Relaxed point defects in SnGe9 (P21)

Each is one defect in a periodic cell, named by the atoms that it adds and removes. Nearby atoms may have rearranged, and its site needn't be the most stable one. Unless it was free, the lattice is the bulk crystal's, which may come from another functional.

One interstitial Sn atom (Ge72Sn9, charge -4), loosely relaxed in r2SCAN+rVV10:
81
Lattice="-3.5085 0 -10.1288 0 -13.31 0 -14.0294 0 -0.001" pbc="T T T"
Ge -10.441 -11.923 -10.095
Ge -3.585 -11.853 -10.101
Sn -17.52 -1.177 -10.109
Ge -6.859 -12.148 -8.271
Ge -14.265 -11.983 -8.263
Ge -11.848 -11.319 -8.198
Ge -14.025 -7.955 -8.175
Ge -14.031 -5.479 -8.15
Ge -16.324 -4.582 -8.163
Ge -9.298 -4.575 -8.168
Ge -7.014 -7.871 -8.117
Ge -6.994 -5.411 -8.13
Ge -6.982 -1.275 -8.132
Ge -14.015 -1.182 -8.149
Ge -4.656 -11.21 -8.024
Ge -11.763 -8.857 -8.014
Ge -4.758 -8.76 -7.966
Ge -16.285 -2.116 -8.001
Ge -9.286 -2.104 -8.025
Ge -10.552 -5.507 -6.253
Ge -10.536 -12.101 -6.246
Sn -8.084 -11.257 -6.173
Ge -15.276 -8.587 -6.156
Ge -3.563 -5.398 -6.201
Ge -12.821 -4.615 -6.188
Ge -12.844 -2.123 -6.155
Ge -3.636 -12.131 -6.063
Ge -8.208 -8.641 -6.116
Ge -10.558 -7.955 -6.085
Ge -3.559 -7.836 -6.053
Ge -5.845 -4.547 -6.136
Ge -5.812 -2.072 -6.121
Ge -10.523 -1.251 -6.088
Ge -3.496 -1.247 -6.056
Sn -13.595 -12.357 -5.674
Sn -15.724 -10.844 -4.963
Ge -11.557 -11.231 -4.168
Ge -14.04 -7.866 -4.158
Ge -4.783 -11.287 -4.051
Ge -11.76 -8.77 -4.078
Ge -4.717 -8.794 -4.069
Ge -6.988 -7.905 -4.132
Ge -6.884 -5.456 -4.088
Ge -13.838 -5.43 -4.075
Sn -9.347 -4.613 -4.108
Sn -2.279 -4.556 -4.081
Ge -9.324 -1.996 -4.087
Ge -13.989 -1.259 -4.072
Ge -6.999 -1.247 -4.117
Ge -7.031 -12.126 -3.97
Ge -2.319 -1.933 -4.025
Ge -13.305 -12.455 -2.696
Ge -8.211 -8.78 -2.177
Ge -1.221 -8.744 -2.182
Ge -5.804 -2.117 -2.162
Ge -10.38 -12.05 -2.138
Ge -3.582 -12.062 -2.053
Ge -1.301 -11.197 -2.123
Ge -10.525 -7.982 -2.097
Ge -3.528 -7.962 -2.078
Ge -5.789 -4.585 -2.077
Ge -12.756 -2.148 -2.111
Ge -10.481 -1.209 -2.079
Ge -8.095 -11.24 -1.987
Ge -3.522 -5.5 -1.97
Ge -12.748 -4.61 -2.036
Ge -3.539 -1.21 -2.039
Ge -10.503 -5.539 -1.947
Ge -11.738 -11.266 -0.261
Ge -11.596 -8.828 -0.067
Ge -2.428 -2.125 -0.052
Ge -4.615 -11.234 -0.011
Ge -4.561 -8.779 -0.003
Sn -7.022 -7.921 -0.012
Sn -0.005 -7.924 -0.014
Ge -14.019 -5.313 -0.048
Ge -6.999 -5.301 -0.047
Ge -9.345 -4.585 -0.014
Ge -2.333 -4.586 -0.026
Ge -9.483 -2.126 -0.041
Sn -7.028 -1.221 -0.021

One interstitial Sn atom (Ge72Sn9, charge -1, atomic moments summing to 0.5 μB), relaxed in r2SCAN+rVV10:
81
Lattice="-3.5085 0 -10.1288 0 -13.31 0 -14.0294 0 -0.001" pbc="T T T"
Ge -10.509 -11.946 -10.108
Ge -3.502 -11.824 -10.101
Ge -8.075 -8.774 -10.083
Ge -15.064 -8.711 -10.096
Sn -10.536 -7.906 -10.098
Sn -3.513 -7.867 -10.11
Ge -10.539 -5.296 -10.12
Ge -3.529 -5.242 -10.1
Ge -12.879 -4.588 -10.085
Ge -5.896 -4.609 -10.074
Ge -6.225 -2.203 -10.101
Ge -13.005 -2.135 -10.105
Sn -10.566 -1.243 -10.091
Sn -16.042 -0.82 -9.965
Ge -13.981 -12.186 -8.204
Ge -6.993 -12.156 -8.212
Ge -11.728 -11.248 -8.086
Ge -4.741 -11.243 -8.058
Ge -14.015 -7.854 -8.066
Ge -7.016 -7.884 -8.065
Ge -14.017 -5.409 -8.064
Ge -7.046 -5.432 -8.067
Ge -16.332 -4.606 -8.079
Ge -9.341 -4.579 -8.104
Ge -11.769 -8.787 -7.956
Ge -4.747 -8.775 -7.959
Ge -9.318 -2.107 -7.967
Ge -13.951 -1.348 -7.964
Ge -7.033 -1.279 -8.045
Ge -16.298 -2.176 -7.806
Ge -10.558 -5.478 -6.165
Ge -3.571 -5.464 -6.154
Ge -10.644 -12.115 -6.08
Ge -3.625 -12.118 -6.068
Sn -8.191 -11.254 -6.074
Sn -15.195 -11.235 -6.088
Ge -15.244 -8.609 -6.084
Ge -8.226 -8.638 -6.074
Ge -12.82 -4.603 -6.082
Ge -5.849 -4.598 -6.092
Ge -12.724 -2.145 -6.059
Ge -5.817 -2.113 -6.091
Ge -10.56 -7.919 -6.022
Ge -3.554 -7.903 -6.013
Ge -10.519 -1.234 -6.032
Ge -3.549 -1.244 -5.961
Ge -14.023 -1.249 -4.166
Ge -14.026 -7.895 -4.086
Ge -7.002 -7.927 -4.085
Sn -9.309 -4.579 -4.06
Ge -9.28 -1.965 -4.096
Ge -7.005 -1.233 -4.146
Ge -13.962 -12.103 -3.955
Ge -6.945 -12.118 -3.953
Ge -11.676 -11.238 -4.026
Ge -4.679 -11.248 -4.025
Ge -11.73 -8.753 -4.009
Ge -4.709 -8.772 -4.012
Ge -13.896 -5.452 -4.041
Ge -6.878 -5.488 -4.041
Sn -2.32 -4.578 -4.036
Ge -2.369 -1.956 -3.929
Ge -12.719 -2.186 -2.271
Ge -6.02 -2.176 -2.174
Ge -8.231 -8.762 -2.125
Ge -1.249 -8.709 -2.128
Ge -10.442 -1.222 -2.082
Ge -10.481 -12.064 -2.049
Ge -3.544 -12.108 -2.03
Ge -8.175 -11.235 -2.015
Ge -1.226 -11.19 -2.039
Ge -10.521 -7.914 -2.039
Ge -3.552 -7.921 -2.019
Ge -12.813 -4.627 -2.009
Ge -5.825 -4.62 -2.02
Ge -3.807 -1.281 -2.005
Ge -10.526 -5.468 -1.922
Ge -3.545 -5.477 -1.91
Sn -0.961 -0.864 -1.301
Ge -11.612 -11.175 -0.027
Ge -4.659 -11.233 -0.021

One interstitial Sn atom (Ge72Sn9, charge -3, atomic moments summing to 0.5 μB), loosely relaxed in r2SCAN+rVV10:
81
Lattice="-3.5085 0 -10.1288 0 -13.31 0 -14.0294 0 -0.001" pbc="T T T"
Ge -10.443 -11.929 -10.116
Ge -3.596 -11.865 -10.103
Sn -3.496 -1.188 -10.094
Ge -6.886 -12.144 -8.247
Ge -14.259 -11.972 -8.232
Ge -11.846 -11.299 -8.231
Ge -14.015 -7.95 -8.173
Ge -14.034 -5.479 -8.152
Ge -16.326 -4.587 -8.161
Ge -9.301 -4.571 -8.171
Ge -7.01 -7.87 -8.128
Ge -6.998 -5.411 -8.132
Ge -6.991 -1.274 -8.129
Ge -14.016 -1.184 -8.148
Ge -4.673 -11.213 -8.026
Ge -11.746 -8.839 -8.03
Ge -4.75 -8.757 -7.976
Ge -16.283 -2.122 -7.995
Ge -9.293 -2.1 -8.025
Ge -10.594 -12.106 -6.252
Ge -10.551 -5.494 -6.255
Sn -8.136 -11.252 -6.156
Ge -15.27 -8.592 -6.16
Ge -3.566 -5.399 -6.204
Ge -12.828 -4.634 -6.183
Ge -12.843 -2.147 -6.167
Ge -3.618 -12.134 -6.078
Ge -8.202 -8.632 -6.125
Ge -10.545 -7.938 -6.099
Ge -3.552 -7.834 -6.062
Ge -5.848 -4.551 -6.138
Ge -5.821 -2.075 -6.121
Ge -10.535 -1.254 -6.083
Ge -3.507 -1.251 -6.057
Sn -13.573 -12.403 -5.641
Sn -15.705 -10.849 -4.957
Ge -14.036 -7.867 -4.161
Ge -4.765 -11.287 -4.061
Ge -11.518 -11.215 -4.126
Ge -4.698 -8.791 -4.077
Ge -11.736 -8.746 -4.088
Ge -6.98 -7.906 -4.137
Ge -6.881 -5.457 -4.089
Ge -13.847 -5.435 -4.073
Sn -9.343 -4.608 -4.111
Sn -2.287 -4.562 -4.081
Ge -9.322 -1.99 -4.087
Ge -13.987 -1.317 -4.075
Ge -6.995 -1.244 -4.113
Ge -7.024 -12.121 -3.977
Ge -2.333 -1.938 -4.023
Ge -13.276 -12.481 -2.709
Ge -8.216 -8.769 -2.187
Ge -1.21 -8.742 -2.182
Ge -5.798 -2.12 -2.164
Ge -10.386 -12.066 -2.098
Ge -3.576 -12.055 -2.05
Ge -1.287 -11.194 -2.109
Ge -10.522 -7.964 -2.096
Ge -3.515 -7.962 -2.083
Ge -5.788 -4.587 -2.078
Ge -12.766 -2.159 -2.095
Ge -10.498 -1.218 -2.082
Ge -8.106 -11.229 -1.999
Ge -10.503 -5.524 -1.95
Ge -3.522 -5.502 -1.969
Ge -12.757 -4.618 -2.037
Ge -3.541 -1.199 -2.032
Ge -11.747 -11.258 -0.234
Ge -11.587 -8.817 -0.069
Ge -7.002 -5.293 -0.051
Ge -4.615 -11.23 -0.008
Ge -4.557 -8.773 -0.015
Sn -14.029 -7.915 -0.016
Sn -7.019 -7.908 -0.03
Ge -14.025 -5.306 -0.043
Ge -9.35 -4.584 -0.011
Ge -2.34 -4.586 -0.024
Ge -9.487 -2.125 -0.045
Ge -2.434 -2.123 -0.047
Sn -7.028 -1.228 -0.027

One interstitial Ge atom (Ge73Sn8, charge +2), loosely relaxed in r2SCAN+rVV10:
81
Lattice="-3.5085 0 -10.1288 0 -13.31 0 -14.0294 0 -0.001" pbc="T T T"
Ge -10.502 -11.928 -10.122
Ge -8.091 -8.747 -10.119
Ge -12.885 -4.557 -10.109
Ge -5.881 -4.558 -10.109
Sn -3.505 -1.26 -10.116
Ge -7.085 -12.169 -8.204
Ge -13.981 -12.126 -8.208
Ge -16.407 -10.106 -8.161
Ge -4.821 -11.259 -8.07
Ge -11.718 -11.202 -8.109
Ge -13.995 -7.828 -8.099
Ge -7.087 -7.814 -8.106
Ge -14.044 -5.372 -8.098
Ge -7.04 -5.366 -8.098
Ge -16.355 -4.563 -8.117
Ge -9.359 -4.562 -8.131
Ge -14.033 -1.274 -8.084
Ge -7.022 -1.299 -8.085
Ge -11.742 -8.746 -7.993
Ge -4.81 -8.722 -7.974
Ge -16.324 -2.095 -7.967
Ge -9.326 -2.095 -7.982
Ge -10.586 -5.416 -6.187
Ge -3.573 -5.411 -6.185
Ge -10.65 -12.1 -6.101
Ge -3.632 -12.099 -6.052
Sn -8.212 -11.189 -6.057
Ge -15.23 -8.56 -6.072
Ge -8.233 -8.568 -6.085
Ge -10.57 -7.854 -6.055
Ge -12.861 -4.558 -6.113
Ge -5.854 -4.562 -6.111
Ge -12.834 -2.072 -6.092
Ge -5.83 -2.076 -6.087
Ge -3.574 -7.854 -6.018
Ge -10.539 -1.226 -6.031
Ge -3.525 -1.239 -6.026
Sn -15.129 -11.26 -5.939
Ge -11.713 -8.731 -4.057
Ge -13.995 -7.858 -4.065
Ge -7.001 -7.867 -4.101
Ge -13.903 -5.416 -4.059
Ge -6.882 -5.429 -4.054
Sn -9.331 -4.565 -4.071
Sn -2.33 -4.562 -4.057
Ge -13.997 -1.261 -4.072
Ge -6.98 -1.219 -4.08
Ge -6.936 -12.091 -3.967
Ge -11.654 -11.211 -4.046
Ge -4.671 -11.205 -4.008
Ge -4.714 -8.727 -4.015
Ge -9.31 -1.942 -4.042
Ge -2.312 -1.935 -4.019
Ge -13.891 -12.143 -3.822
Ge -8.214 -8.738 -2.152
Ge -1.241 -8.727 -2.153
Ge -10.416 -12.092 -2.121
Ge -10.498 -7.892 -2.104
Ge -12.787 -2.118 -2.138
Ge -5.787 -2.1 -2.145
Ge -3.498 -12.062 -2.025
Ge -8.144 -11.203 -2.021
Ge -1.203 -11.188 -1.999
Ge -3.534 -7.898 -2.034
Ge -12.812 -4.587 -2.038
Ge -5.8 -4.564 -2.049
Ge -10.521 -1.224 -2.045
Ge -3.528 -1.198 -2.032
Ge -3.537 -5.454 -1.922
Ge -10.542 -5.448 -1.925
Ge -11.6 -11.245 -0.122
Ge -14.017 -11.946 -0.009
Ge -4.66 -11.204 -0.037
Ge -11.543 -8.704 -0.031
Sn -7.028 -7.851 -0.012
Sn -0.028 -7.833 -0.025
Ge -7.028 -5.246 -0.032
Ge -0.018 -5.226 -0.007
Ge -9.471 -2.094 -0.012
Ge -2.468 -2.096 -0.019
Sn -7.016 -1.223 -0.002

One interstitial Ge atom (Ge73Sn8, charge -2), loosely relaxed in r2SCAN+rVV10:
81
Lattice="-3.5085 0 -10.1288 0 -13.31 0 -14.0294 0 -0.001" pbc="T T T"
Ge -17.493 -11.963 -10.118
Ge -10.474 -11.942 -10.124
Ge -15.119 -8.787 -10.124
Ge -8.074 -8.78 -10.109
Sn -3.536 -7.895 -10.087
Ge -5.864 -4.571 -10.105
Sn -10.536 -1.223 -10.125
Ge -6.984 -12.164 -8.219
Ge -13.973 -12.135 -8.233
Ge -13.971 -5.358 -8.2
Ge -9.309 -4.566 -8.167
Ge -11.701 -11.261 -8.109
Ge -4.722 -11.269 -8.124
Ge -13.984 -7.911 -8.135
Ge -7.043 -7.882 -8.094
Ge -7.038 -5.425 -8.125
Ge -16.351 -4.488 -8.144
Ge -14.026 -1.263 -8.107
Ge -7.033 -1.285 -8.091
Ge -11.723 -8.8 -7.997
Ge -4.818 -8.82 -7.987
Ge -9.327 -2.107 -7.986
Ge -16.343 -2.032 -7.971
Ge -10.516 -5.469 -6.22
Ge -3.691 -5.415 -6.165
Ge -10.623 -12.122 -6.095
Ge -3.668 -12.111 -6.085
Sn -15.219 -11.307 -6.081
Sn -8.171 -11.244 -6.082
Ge -15.26 -8.685 -6.088
Ge -8.234 -8.627 -6.088
Ge -12.758 -4.521 -6.133
Ge -5.968 -4.549 -6.106
Ge -5.864 -2.082 -6.083
Ge -12.853 -2.044 -6.102
Ge -3.651 -7.961 -6.017
Ge -10.559 -7.915 -6.036
Ge -15.237 -6.091 -6.04
Ge -10.548 -1.231 -6.039
Ge -3.577 -1.224 -6.026
Ge -7.037 -7.911 -4.079
Sn -9.328 -4.556 -4.087
Ge -13.992 -1.209 -4.086
Ge -7.007 -1.228 -4.071
Ge -11.653 -11.26 -4.037
Ge -4.675 -11.265 -4.005
Ge -11.672 -8.791 -4.005
Ge -4.783 -8.806 -3.989
Ge -13.959 -7.965 -4.04
Ge -6.903 -5.463 -4.018
Ge -13.804 -5.432 -3.991
Sn -2.331 -4.47 -3.964
Ge -9.345 -1.943 -4.032
Ge -2.322 -1.864 -4.025
Ge -13.943 -12.086 -3.934
Ge -6.949 -12.115 -3.948
Ge -8.249 -8.783 -2.13
Ge -1.231 -8.774 -2.103
Ge -5.759 -4.556 -2.069
Ge -12.815 -2.096 -2.142
Ge -5.793 -2.1 -2.139
Ge -10.483 -12.078 -2.047
Ge -3.466 -12.068 -2.029
Ge -8.172 -11.249 -2.008
Ge -1.157 -11.233 -1.991
Ge -3.532 -7.965 -2.046
Ge -10.526 -7.947 -2.022
Ge -10.505 -5.495 -1.966
Ge -12.742 -4.555 -1.976
Ge -10.553 -1.199 -2.042
Ge -3.538 -1.189 -2.015
Ge -3.541 -5.513 -1.909
Ge -6.966 -5.28 -0.052
Ge -9.275 -4.538 -0.068
Ge -11.649 -11.24 -0.048
Ge -4.626 -11.23 -0.032
Sn -7.007 -7.898 -0.016
Ge -0.026 -5.277 -0.006
Ge -9.481 -2.094 -0.038
Ge -2.489 -2.125 -0.014
Sn -0.034 -1.239 -0.001

One interstitial Ge atom (Ge73Sn8, charge -1, atomic moments summing to 0.5 μB), loosely relaxed in r2SCAN+rVV10:
81
Lattice="-3.5085 0 -10.1288 0 -13.31 0 -14.0294 0 -0.001" pbc="T T T"
Ge -17.499 -11.957 -10.124
Ge -15.117 -8.786 -10.128
Ge -8.069 -8.777 -10.104
Sn -3.536 -7.901 -10.084
Ge -5.872 -4.568 -10.111
Sn -10.53 -1.225 -10.125
Sn -3.542 -1.238 -10.122
Ge -6.985 -12.158 -8.223
Ge -13.976 -12.136 -8.239
Ge -13.969 -5.366 -8.214
Ge -9.315 -4.564 -8.162
Ge -16.355 -4.504 -8.156
Ge -11.706 -11.255 -8.115
Ge -4.723 -11.266 -8.125
Ge -13.981 -7.916 -8.142
Ge -7.042 -7.878 -8.088
Ge -7.044 -5.424 -8.128
Ge -14.026 -1.266 -8.099
Ge -7.033 -1.279 -8.087
Ge -11.718 -8.797 -7.987
Ge -4.813 -8.814 -7.975
Ge -9.324 -2.106 -7.982
Ge -16.336 -2.048 -7.966
Ge -10.521 -5.471 -6.215
Ge -3.7 -5.412 -6.168
Ge -10.627 -12.117 -6.102
Ge -3.669 -12.112 -6.088
Sn -15.215 -11.32 -6.082
Sn -8.172 -11.244 -6.086
Ge -15.244 -8.695 -6.089
Ge -8.229 -8.624 -6.08
Ge -15.241 -6.099 -6.06
Ge -12.771 -4.531 -6.139
Ge -5.982 -4.547 -6.108
Ge -5.867 -2.077 -6.081
Ge -12.854 -2.049 -6.093
Ge -3.636 -7.955 -6.017
Ge -10.558 -7.913 -6.028
Ge -10.546 -1.233 -6.037
Ge -3.57 -1.232 -6.025
Ge -7.028 -7.91 -4.078
Sn -9.329 -4.56 -4.089
Ge -13.988 -1.217 -4.076
Ge -7.005 -1.226 -4.067
Ge -6.952 -12.111 -3.952
Ge -11.658 -11.254 -4.043
Ge -4.68 -11.255 -4.012
Ge -11.677 -8.787 -4
Ge -4.769 -8.796 -3.981
Ge -13.962 -7.961 -4.042
Ge -6.905 -5.466 -4.018
Ge -13.812 -5.434 -3.982
Sn -2.334 -4.477 -3.978
Ge -9.339 -1.947 -4.031
Ge -2.314 -1.872 -4.021
Ge -13.94 -12.095 -3.937
Ge -10.486 -12.072 -2.051
Ge -8.236 -8.772 -2.122
Ge -1.224 -8.771 -2.101
Ge -5.766 -4.56 -2.067
Ge -12.811 -2.096 -2.13
Ge -5.79 -2.101 -2.139
Ge -3.473 -12.059 -2.032
Ge -8.175 -11.241 -2.015
Ge -1.157 -11.233 -2.003
Ge -3.525 -7.96 -2.039
Ge -10.523 -7.948 -2.025
Ge -10.514 -5.498 -1.967
Ge -12.75 -4.553 -1.966
Ge -10.547 -1.199 -2.04
Ge -3.535 -1.188 -2.017
Ge -3.539 -5.511 -1.912
Ge -11.655 -11.24 -0.054
Ge -9.28 -4.54 -0.081
Ge -6.972 -11.94 -0.002
Ge -4.633 -11.226 -0.034
Sn -7.001 -7.896 -0.007
Ge -6.968 -5.282 -0.046
Ge -0.036 -5.289 -0.008
Ge -9.477 -2.093 -0.032
Ge -2.49 -2.12 -0.012
